Relaxed surfaces of LiZr15ScO31 (P1)

Miller indices refer to the conventional cell with roughly a = 7.3 Å, b = 7.5 Å, c = 12.0 Å, alpha = 84.3°, beta = 75.8°, gamma = 114.0°. A slab's termination, or an adsorbate's site, needn't be the most stable one. Unless it was free, the lattice is the bulk crystal's, which may come from another functional.

A (100) slab (2 Li, 62 O, 2 Sc and 30 Zr atoms), relaxed in r2SCAN with the first 40 atoms held:
96
Lattice="7.4865 0 0 1.194 11.9222 0 0 0 27.7014" pbc="T T F"
Zr 4.359 7.679 11.569
O 1.753 2.815 11.727
O 6.076 8.806 11.701
Zr 3.466 1.523 11.829
Zr 7.743 7.429 11.775
Zr 2.533 4.718 11.99
Zr 6.9 10.681 12.01
O 4.274 3.41 12.097
O 1.115 9.334 12.206
Zr 5.954 4.544 12.256
Zr 2.86 10.532 12.293
O 0.622 5.437 12.562
O 4.935 11.346 12.583
O 4.171 5.902 12.736
O 8.602 11.829 12.775
O 6.803 2.791 13.151
O 3.531 8.704 13.168
O 7.452 7.522 13.847
Li 1.551 8.438 13.843
O 3.078 1.551 13.855
O 2.445 4.414 14.249
O 6.792 10.381 14.219
O 6.091 4.917 14.382
O 3.005 10.881 14.438
Zr 5.067 11.694 14.748
Zr 0.729 5.737 14.758
O 5.601 0.914 14.889
O 2.412 6.913 14.885
Zr 4.123 5.605 14.998
Zr 8.507 11.522 15.014
Zr 6.379 2.802 15.167
O 0.62 1.494 15.295
O 4.978 7.459 15.267
Sc 3.383 8.778 15.297
Zr 2.332 2.636 15.447
Zr 6.651 8.613 15.484
O 1.261 9.413 15.72
O 4.425 3.478 15.764
O 0.57 3.958 15.958
O 5.015 9.933 16.035
O 7.259 11.231 7.514
O 5.479 2.336 7.963
O 2.264 8.336 7.969
O 1.687 2.655 8.055
O 5.95 8.65 8.127
O 5.389 4.817 8.418
Zr 7.976 9.614 8.394
O 2.354 10.811 8.377
Zr 3.752 3.565 8.537
O 7.91 5.398 8.573
Zr 7.137 3.473 8.654
Zr 3.981 9.383 8.673
O 4.777 11.359 8.723
Zr 1.867 0.724 8.931
Sc 6.143 6.675 8.942
Zr 5.388 0.476 8.951
Zr 2.09 6.579 9.125
O 7.398 1.358 9.457
O 4.131 7.299 9.506
O 3.581 1.823 9.68
O 7.892 7.764 9.697
O 2.955 4.762 9.949
O 7.435 10.65 10.024
O 6.78 3.536 10.632
O 3.606 9.514 10.658
O 1.765 0.37 11.033
O 6.073 6.309 11.06
O 5.444 0.831 11.256
Zr 7.496 1.674 11.555
O 3.106 0.809 16.402
O 7.423 6.77 16.398
O 3.728 5.614 17.03
O 8.068 11.549 17.045
O 6.297 2.501 17.387
O 3.125 8.471 17.442
O 2.47 3.001 17.573
O 6.841 8.942 17.599
Zr 1.42 9.76 17.917
Zr 4.529 3.8 18.029
Zr 0.493 3.58 18.065
Zr 4.851 9.55 18.106
Zr 2.738 0.903 18.36
O 6.303 4.889 18.376
Zr 7.062 6.857 18.361
O 3.145 10.862 18.37
Zr 6.194 0.618 18.643
O 1.231 5.503 18.593
Zr 3.055 6.558 18.647
O 5.573 11.4 18.668
O 0.726 1.687 18.994
O 5.105 7.674 19.05
O 4.422 1.946 19.064
O 1.19 8.025 19.261
O 3.808 4.981 19.512
O 8.122 10.862 19.553
Li 8.107 9.334 20.499

A (100) slab (2 Li, 62 O, 2 Sc and 30 Zr atoms), relaxed in r2SCAN with the first 41 atoms held:
96
Lattice="7.4865 0 0 1.194 11.9222 0 0 0 27.035" pbc="T T F"
O 6.098 6.33 11.083
O 5.432 0.86 11.254
Zr 7.531 1.689 11.565
Zr 4.359 7.679 11.581
O 1.753 2.815 11.739
O 6.076 8.806 11.713
Zr 3.466 1.523 11.841
Zr 7.743 7.429 11.787
Zr 2.533 4.718 12.002
Zr 6.9 10.681 12.022
O 4.274 3.41 12.109
O 1.115 9.334 12.218
Zr 5.954 4.544 12.268
Zr 2.86 10.532 12.305
O 0.622 5.437 12.574
O 4.935 11.346 12.595
O 4.171 5.902 12.748
O 8.602 11.829 12.787
O 6.803 2.791 13.164
O 3.531 8.704 13.18
O 3.078 1.551 13.867
O 7.452 7.522 13.859
Li 1.551 8.438 13.855
O 6.792 10.381 14.231
O 2.445 4.414 14.261
O 6.091 4.917 14.394
O 3.005 10.881 14.45
Zr 0.729 5.737 14.77
Zr 5.067 11.694 14.76
O 5.601 0.914 14.901
O 2.412 6.913 14.898
Zr 4.123 5.605 15.01
Zr 8.507 11.522 15.026
Zr 6.379 2.802 15.18
O 0.62 1.494 15.307
O 4.978 7.459 15.279
Sc 3.383 8.778 15.31
Zr 2.332 2.636 15.459
Zr 6.651 8.613 15.496
O 1.261 9.413 15.732
O 4.425 3.478 15.776
Li 4.487 5.826 6.844
O 2.919 5.26 7.447
O 7.263 11.261 7.541
O 2.329 8.324 7.922
O 5.424 2.406 8.013
O 1.668 2.656 8.051
O 5.496 4.929 8.146
O 5.985 8.608 8.085
Zr 3.642 3.658 8.447
Zr 8.009 9.645 8.41
O 2.358 10.794 8.398
Zr 7.132 3.482 8.652
O 7.922 5.378 8.733
Zr 3.998 9.369 8.686
O 4.775 11.351 8.712
Zr 1.87 0.721 8.948
Zr 5.358 0.512 8.987
Zr 2.164 6.496 9.001
Sc 6.242 6.716 9.017
O 7.398 1.364 9.457
O 4.193 7.301 9.497
O 3.546 1.812 9.667
O 7.981 7.783 9.695
O 3.067 4.733 10.015
O 7.416 10.658 10.032
O 6.747 3.543 10.62
O 3.598 9.499 10.659
O 1.768 0.365 11.034
O 0.578 3.959 15.986
O 5.035 9.946 16.057
O 3.119 0.82 16.388
O 7.418 6.769 16.381
O 3.672 5.603 16.999
O 7.99 11.524 17.003
O 6.293 2.484 17.359
O 3.192 8.472 17.447
O 2.455 2.981 17.562
Zr 1.41 9.788 18.022
Zr 0.475 3.563 18.082
Zr 4.509 3.817 18.056
Zr 4.885 9.55 18.122
O 3.145 10.901 18.274
Zr 2.73 0.909 18.364
O 6.286 4.859 18.351
Zr 7.026 6.863 18.35
Zr 6.181 0.615 18.627
O 1.23 5.434 18.595
Zr 2.953 6.566 18.592
O 5.561 11.419 18.679
O 0.713 1.681 18.985
O 5.231 7.741 19.004
O 1.165 7.953 18.99
O 4.404 1.973 19.062
O 3.803 5.041 19.487
O 8.148 10.932 19.476

A (011) slab (2 Li, 62 O, 2 Sc and 30 Zr atoms), relaxed in r2SCAN with the first 40 atoms held:
96
Lattice="7.3291 0 0 1.3496 12.0822 0 0 0 27.4281" pbc="T T F"
O 7.071 2.357 11.432
O 4.096 8.443 11.389
O 2.284 5.048 11.579
O 6.652 11.144 11.694
Zr 7.108 0.219 11.819
Zr 4.155 6.258 11.912
O 1.72 0.938 12.137
O 6.077 6.98 12.105
Zr 1.688 3.08 12.214
Zr 6.018 9.12 12.208
Zr 3.779 0.463 12.359
Zr 0.744 6.508 12.36
O 3.691 2.603 12.474
O 8.009 8.672 12.508
Zr 5.59 3.329 12.597
Zr 2.607 9.386 12.625
O 7.497 4.527 12.956
O 4.481 10.553 12.957
O 2.654 7.193 13.146
O 4.598 5.035 13.523
O 1.698 11.151 13.523
Li 1.332 0.668 13.905
O 1.449 2.678 14.218
O 5.763 8.767 14.238
O 3.358 0.557 14.573
O 7.736 6.6 14.611
O 5.908 3.171 14.722
O 2.905 9.287 14.794
Zr 7.804 4.378 15.12
Zr 4.797 10.477 15.141
O 6.734 11.188 15.244
O 2.376 5.135 15.293
Zr 5.328 1.229 15.389
Zr 2.306 7.295 15.394
O 7.346 0.785 15.548
Zr 4.376 4.681 15.512
Zr 1.405 10.733 15.578
O 4.304 6.818 15.673
Zr 6.228 7.539 15.826
Sc 1.944 1.589 15.995
Li 4.248 11.815 7.246
O 4.383 0.531 7.761
O 1.44 6.513 7.857
O 1.547 0.903 8.236
O 7.826 10.172 8.231
O 3.545 4.208 8.307
O 5.859 7.032 8.367
O 4.33 10.402 8.571
Zr 7.827 8.011 8.749
Zr 3.609 2.014 8.807
O 5.539 2.767 8.864
O 7.412 4.355 8.895
Zr 5.358 4.94 9.009
O 2.458 8.772 8.985
Zr 2.249 10.868 9.007
Zr 7.493 2.232 9.24
Sc 6.254 11.248 9.237
Zr 1.949 5.222 9.287
Zr 4.458 8.337 9.277
O 6.799 0.299 9.733
O 3.818 6.37 9.792
O 1.96 2.943 9.987
O 6.235 9.109 10.006
O 3.912 0.757 10.32
O 0.885 6.833 10.344
O 5.24 4.605 10.965
O 2.241 10.625 10.982
O 8.114 8.733 16.127
O 3.833 2.709 16.163
O 6.284 5.328 16.351
O 3.328 11.423 16.392
O 0.784 3.176 16.767
O 5.181 9.233 16.755
O 5.073 0.843 17.371
O 2.082 6.928 17.378
O 8.421 10.823 17.709
O 4.057 4.762 17.793
O 6.584 7.444 17.921
O 2.245 1.465 18.041
Zr 4.114 2.589 18.411
Zr 1.099 8.621 18.435
Zr 5.926 5.496 18.484
Zr 2.946 11.554 18.473
Zr 0.692 2.823 18.738
Zr 5.049 8.893 18.745
O 3.007 9.421 18.736
O 5.982 3.426 18.852
O 0.598 4.962 18.977
Zr 2.503 5.831 19.001
O 4.861 11.033 19.007
Zr 6.846 11.852 19.022
O 0.163 0.716 19.386
O 4.546 6.819 19.37
O 6.874 9.622 19.44
O 4.629 1.31 19.865
O 1.614 7.366 19.876

A (2-11) slab (3 Li, 93 O, 3 Sc and 45 Zr atoms), relaxed in r2SCAN with the first 48 atoms held:
144
Lattice="12.1573 0 0 4.8829 12.8286 0 0 0 24.5576" pbc="T T F"
O 5.992 3.784 11.137
O 1.755 0.515 11.153
O 8.09 5.398 11.229
O 10.23 6.971 11.165
O 12.329 8.606 11.221
O 14.505 10.159 11.173
O 3.802 2.207 11.253
O 11.821 2.672 11.323
O 16.592 11.812 11.254
O 12.416 12.257 11.326
Zr 3.876 0.114 11.406
Zr 8.13 3.199 11.435
O 3.921 5.875 11.353
Zr 12.394 6.434 11.438
O 8.17 9.209 11.38
Zr 4.549 9.634 11.459
Zr 1.779 2.817 11.64
Zr 14.559 12.388 11.638
Zr 6.038 5.973 11.683
Zr 10.287 9.164 11.653
O 9.299 1.565 11.944
O 13.56 4.794 11.927
O 5.674 7.971 11.914
O 9.839 11.204 12.008
O 5.48 0.872 12.644
O 9.722 4.04 12.632
O 13.957 7.279 12.645
O 6.13 10.473 12.663
Li 8.141 10.779 12.787
Zr 13.603 9.28 12.938
Zr 5.104 2.868 12.973
Zr 9.343 6.055 12.954
Zr 5.704 12.463 12.963
Zr 10.891 2.422 13.144
Zr 2.988 5.656 13.15
Sc 7.157 8.665 13.18
Zr 11.493 12.041 13.154
O 7.83 12.526 13.236
O 7.208 2.998 13.273
O 11.464 6.142 13.255
O 3.585 9.364 13.253
O 11.557 9.859 13.344
O 10.956 0.249 13.37
O 0.932 1.897 13.404
O 3.11 3.516 13.37
O 7.262 6.547 13.386
O 9.409 8.244 13.421
O 13.666 11.506 13.416
Li 5.654 4.135 7.336
O 10.238 2.495 7.37
O 3.272 1.484 7.571
O 12.548 3.956 7.59
O 7.495 4.964 7.622
O 4.655 7.177 7.592
O 8.961 10.472 7.585
O 11.009 11.986 7.625
O 8.351 0.781 7.66
O 2.357 5.512 7.665
O 6.639 8.869 7.672
O 6.229 2.542 7.764
O 10.486 6.14 7.772
O 14.815 9.473 7.778
Zr 10.391 0.511 7.939
Zr 2.365 3.389 7.907
Zr 8.246 2.832 8.039
Zr 6.673 6.775 7.969
O 12.254 8.243 7.955
Zr 11.005 9.884 7.973
O 4.606 11.473 8.027
Zr 9.1 12.577 8.008
Zr 12.489 6.067 8.099
Zr 4.611 9.377 8.132
O 4.167 4.128 8.71
O 12.234 1.103 8.807
O 8.243 7.448 9.079
O 12.465 10.601 9.123
Zr 11.468 3.01 9.191
Zr 3.681 6.208 9.189
Zr 7.919 9.528 9.238
Zr 12.283 12.695 9.244
Zr 13.804 9.032 9.419
Zr 9.551 5.88 9.489
O 7.854 11.83 9.514
Sc 5.346 2.6 9.577
O 1.628 3.124 9.649
O 9.372 3.799 9.585
O 5.789 6.213 9.623
O 10.045 9.449 9.622
Zr 5.72 12.218 9.59
O 14.39 12.484 9.611
O 5.199 0.446 9.678
O 13.764 6.887 9.681
O 11.664 5.252 9.831
O 3.79 8.44 9.821
O 5.888 10.067 9.8
O 7.453 1.986 9.877
O 7.984 10.029 14.685
O 7.338 0.397 14.768
O 11.608 3.595 14.767
O 3.749 6.765 14.787
O 9.524 1.945 14.902
O 13.812 5.127 14.948
O 5.862 8.385 14.889
O 10.19 11.536 14.881
O 5.311 2.6 14.965
O 9.54 5.697 14.951
O 13.844 9.041 14.959
O 5.949 12.261 14.994
Zr 5.877 6.305 15.142
Zr 1.655 2.982 15.161
Zr 10.137 9.409 15.153
Zr 14.372 12.646 15.159
Zr 7.408 2.545 15.388
Zr 11.755 5.75 15.367
Zr 3.836 9.027 15.366
Zr 8.114 12.182 15.41
O 2.833 1.375 15.544
O 11.396 7.784 15.534
O 15.69 11.048 15.509
O 6.918 4.588 15.823
Zr 7.157 9.17 16.411
Zr 10.786 2.736 16.485
Zr 2.893 5.937 16.528
Zr 11.392 12.328 16.494
O 11.022 0.636 16.645
Sc 4.401 1.983 16.61
Zr 8.71 5.356 16.646
O 7.487 7.04 16.555
Zr 12.958 8.569 16.622
O 11.665 10.179 16.624
Zr 5.044 11.84 16.636
O 3.404 3.879 16.709
O 12.782 2.752 16.828
O 9.097 9.218 16.831
O 13.379 12.258 16.814
O 8.768 3.297 16.927
O 4.874 6.128 16.936
O 13.056 6.503 16.948
O 6.454 1.615 16.985
O 10.734 4.912 17.004
O 14.998 8.153 16.979
O 5.236 9.813 16.957
O 9.358 12.773 16.963
Li 5.368 4.447 17.108
